Relaxed crystal structures

AlVO4 (F-43m), relaxed in PBEsol:
{"group": "F-43m", "cell": {"a": 7.964}, "sites": [["Al", "4a", 0, 0, 0], ["V", "4c", 0.25, 0.25, 0.25], ["O", "16e", 0.1269, 0.1269, 0.1269]]}

AlVO4 (P-1), relaxed in PBEsol:
{"group": "P-1", "cell": {"a": 6.539, "b": 7.75, "c": 9.14, "alpha": 96.09, "beta": 107.27, "gamma": 101.53}, "sites": [["Al", "2i", 0.7493, 0.6992, 0.4077], ["Al", "2i", 0.4611, 0.8831, 0.2098], ["Al", "2i", 0.9628, 0.3072, 0.0072], ["V", "2i", 0.0031, 0.9955, 0.2552], ["V", "2i", 0.1961, 0.6014, 0.3431], ["V", "2i", 0.5169, 0.3004, 0.1243], ["O", "2i", 0.6413, 0.4905, 0.2535], ["O", "2i", 0.256, 0.4369, 0.4351], ["O", "2i", 0.0423, 0.7022, 0.4234], ["O", "2i", 0.158, 0.0991, 0.4315], ["O", "2i", 0.4572, 0.7428, 0.3616], ["O", "2i", 0.7513, 0.8649, 0.2632], ["O", "2i", 0.523, 0.1188, 0.2144], ["O", "2i", 0.1564, 0.8685, 0.1751], ["O", "2i", 0.3539, 0.7265, 0.0235], ["O", "2i", 0.2527, 0.2966, 0.0323], ["O", "2i", 0.9513, 0.1494, 0.1469], ["O", "2i", 0.0498, 0.5233, 0.1425]]}

BeV2O6 (I-42d), relaxed in r2SCAN:
{"group": "I-42d", "cell": {"a": 5.289, "c": 23.308}, "sites": [["Be", "4a", 0, 0, 0], ["V", "8c", 0, 0, 0.3285], ["O", "16e", 0.248, 0.0636, 0.039], ["O", "8d", 0.5773, 0.25, 0.125]]}

AlV2BO8 (I-4), relaxed in r2SCAN:
{"group": "I-4", "cell": {"a": 7.3, "c": 15.104}, "sites": [["Al", "2a", 0, 0, 0], ["Al", "2c", 0, 0.5, 0.25], ["B", "2b", 0, 0, 0.5], ["B", "2d", 0, 0.5, 0.75], ["V", "8g", 0.2812, 0.2616, 0.1253], ["O", "8g", 0.1113, 0.1619, 0.0657], ["O", "8g", 0.1876, 0.4358, 0.1847], ["O", "8g", 0.4455, 0.3456, 0.0558], ["O", "8g", 0.3738, 0.1033, 0.1944]]}

AlV2BO8 (P212121), no spin, relaxed in r2SCAN:
{"group": "P2_12_12_1", "cell": {"a": 7.259, "b": 7.4, "c": 14.537}, "sites": [["Al", "4a", 0.0136, 0.3026, 0.1232], ["B", "4a", 0.0084, 0.2198, 0.6259], ["V", "4a", 0.2939, 0.5462, 0.2596], ["V", "4a", 0.2169, 0.9633, 0.0059], ["O", "4a", 0.1953, 0.4028, 0.1831], ["O", "4a", 0.8679, 0.1916, 0.2004], ["O", "4a", 0.0994, 0.1482, 0.0433], ["O", "4a", 0.8864, 0.4703, 0.0661], ["O", "4a", 0.0329, 0.3377, 0.7056], ["O", "4a", 0.8843, 0.0711, 0.65], ["O", "4a", 0.1874, 0.146, 0.5981], ["O", "4a", 0.9306, 0.3209, 0.5493]]}

VBO4 (R-3), relaxed in r2SCAN:
{"group": "R-3", "cell": {"a": 13.649, "c": 13.211}, "sites": [["B", "18f", 1.0037, 0.2211, 0.1218], ["V", "18f", 0.2203, 0.218, 0.1173], ["O", "18f", 0.9114, 0.1095, 0.1538], ["O", "18f", 0.9873, 0.3104, 0.1627], ["O", "18f", 0.1106, 0.2355, 0.1569], ["O", "18f", 0.0036, 0.2275, 0.01]]}

CsZr2V3O12 (R-3c), relaxed in PBEsol:
{"group": "R-3c", "cell": {"a": 9.124, "c": 25.687}, "sites": [["Cs", "6b", 0, 0, 0], ["Zr", "12c", 0, 0, 0.1505], ["V", "18e", 0.282, 0, 0.25], ["O", "36f", 0.1487, 0.9422, 0.198], ["O", "36f", 0.1931, 0.1666, 0.1012]]}

AlVO4 (P6422), no spin, relaxed in r2SCAN:
{"group": "P6_422", "cell": {"a": 5.43, "c": 11.959}, "sites": [["Al", "3c", 0.5, 0, 0], ["V", "3d", 0.5, 0, 0.5], ["O", "12k", 0.4221, 0.2142, 0.0848]]}

BeV2O6 (I4/mmm), relaxed in PBEsol:
{"group": "I4/mmm", "cell": {"a": 9.499, "c": 9.047}, "sites": [["Be", "4d", 0, 0.5, 0.25], ["V", "8i", 0.2593, 0, 0], ["O", "8h", 0.1502, 0.1502, 0], ["O", "16n", 0, 0.3591, 0.1494]]}

BeV2O6 (P-1), relaxed in r2SCAN:
{"group": "P-1", "cell": {"a": 7.914, "b": 7.89, "c": 7.981, "alpha": 112.28, "beta": 108.96, "gamma": 106.11}, "sites": [["Be", "2i", 0.0378, 0.2432, 0.2895], ["V", "2i", 0.2416, 0.2391, 1.0001], ["V", "2i", 0.244, 0.5283, 0.7715], ["O", "2i", 0.1034, 0.9982, 0.8056], ["O", "2i", 0.1083, 0.6524, 0.7597], ["O", "2i", 0.1783, 0.2736, 0.1835], ["O", "2i", 0.1797, 0.3519, 0.536], ["O", "2i", 0.2075, 0.4094, 0.9141], ["O", "2i", 0.4981, 0.296, 0.0977]]}

MgV2O6 (I4/mmm), relaxed in PBEsol:
{"group": "I4/mmm", "cell": {"a": 10, "c": 9.94}, "sites": [["Mg", "4d", 0, 0.5, 0.25], ["V", "8i", 0.2465, 0, 0], ["O", "8h", 0.143, 0.143, 0], ["O", "16n", 0, 0.3415, 0.1359]]}

MgBe3V8O24 (P1), relaxed in r2SCAN:
{"group": "P1", "cell": {"a": 8.044, "b": 8.126, "c": 16.003, "alpha": 110.78, "beta": 108.25, "gamma": 109.2}, "sites": [["Mg", "1a", 0.038, 0.243, 0.1448], ["Be", "1a", -0.0236, 0.184, 0.6463], ["Be", "1a", 1.0176, 0.7469, 0.395], ["Be", "1a", 1.0505, 0.7355, 0.8932], ["V", "1a", 0.3158, 0.2178, 1.0244], ["V", "1a", 0.2526, 0.2251, 0.5365], ["V", "1a", 0.2326, 0.4754, 0.4024], ["V", "1a", 0.2555, 0.464, 0.8909], ["V", "1a", 0.7636, 0.7384, 0.9968], ["V", "1a", 0.7519, 0.7088, 0.5116], ["V", "1a", 0.8243, 0.5339, 0.1507], ["V", "1a", 0.7716, 0.4548, 0.6457], ["O", "1a", 0.165, 0.9895, 0.4478], ["O", "1a", 0.1955, 0.9736, 0.9379], ["O", "1a", 0.8106, 0.9744, 0.0426], ["O", "1a", 0.8363, -0.0554, 0.5982], ["O", "1a", 0.1535, 0.6428, 0.42], ["O", "1a", 0.1934, 0.6421, 0.925], ["O", "1a", 0.9818, 0.4527, 0.1373], ["O", "1a", 0.8358, 0.2778, 0.6132], ["O", "1a", 0.2559, 0.2515, 0.1161], ["O", "1a", 0.1394, 0.2261, 0.6063], ["O", "1a", 0.8643, 0.7051, 0.4412], ["O", "1a", 0.8979, 0.7001, 0.9397], ["O", "1a", 0.1014, 0.2936, 0.2815], ["O", "1a", 0.1001, 0.2907, 0.7694], ["O", "1a", 0.8856, 0.6523, 0.2729], ["O", "1a", 0.915, 0.6214, 0.7692], ["O", "1a", 0.2096, 0.3694, 0.4802], ["O", "1a", 0.2482, 0.3534, 0.9681], ["O", "1a", 0.8266, 0.6969, 0.1008], ["O", "1a", 0.7973, 0.5738, 0.5734], ["O", "1a", 0.58, 0.3198, 0.0772], ["O", "1a", 0.516, 0.3433, 0.6155], ["O", "1a", 0.4886, 0.5916, 0.4338], ["O", "1a", 0.5036, 0.5686, 0.9097]]}

BeV2O6 (C2/c), relaxed in r2SCAN:
{"group": "I2/a", "cell": {"a": 8.69, "b": 5.364, "c": 10.994, "beta": 90.46}, "sites": [["Be", "4e", 0.25, 0.9637, 0], ["V", "8f", 0.0188, 0.2415, 0.1633], ["O", "8f", 0.9659, 0.0576, 0.2882], ["O", "8f", 0.1845, 0.1397, 0.1083], ["O", "8f", 0.8843, 0.212, 0.0575]]}

BeV2O6 (P43212), relaxed in r2SCAN:
{"group": "P4_32_12", "cell": {"a": 7.818, "c": 8.744}, "sites": [["Be", "4a", 0.3968, 0.3968, 0], ["V", "8b", 0.3019, 0.1209, 0.2663], ["O", "8b", 0.4192, 0.1475, 0.4383], ["O", "8b", 0.0946, 0.1261, 0.3018], ["O", "8b", 0.3545, 0.2709, 0.142]]}
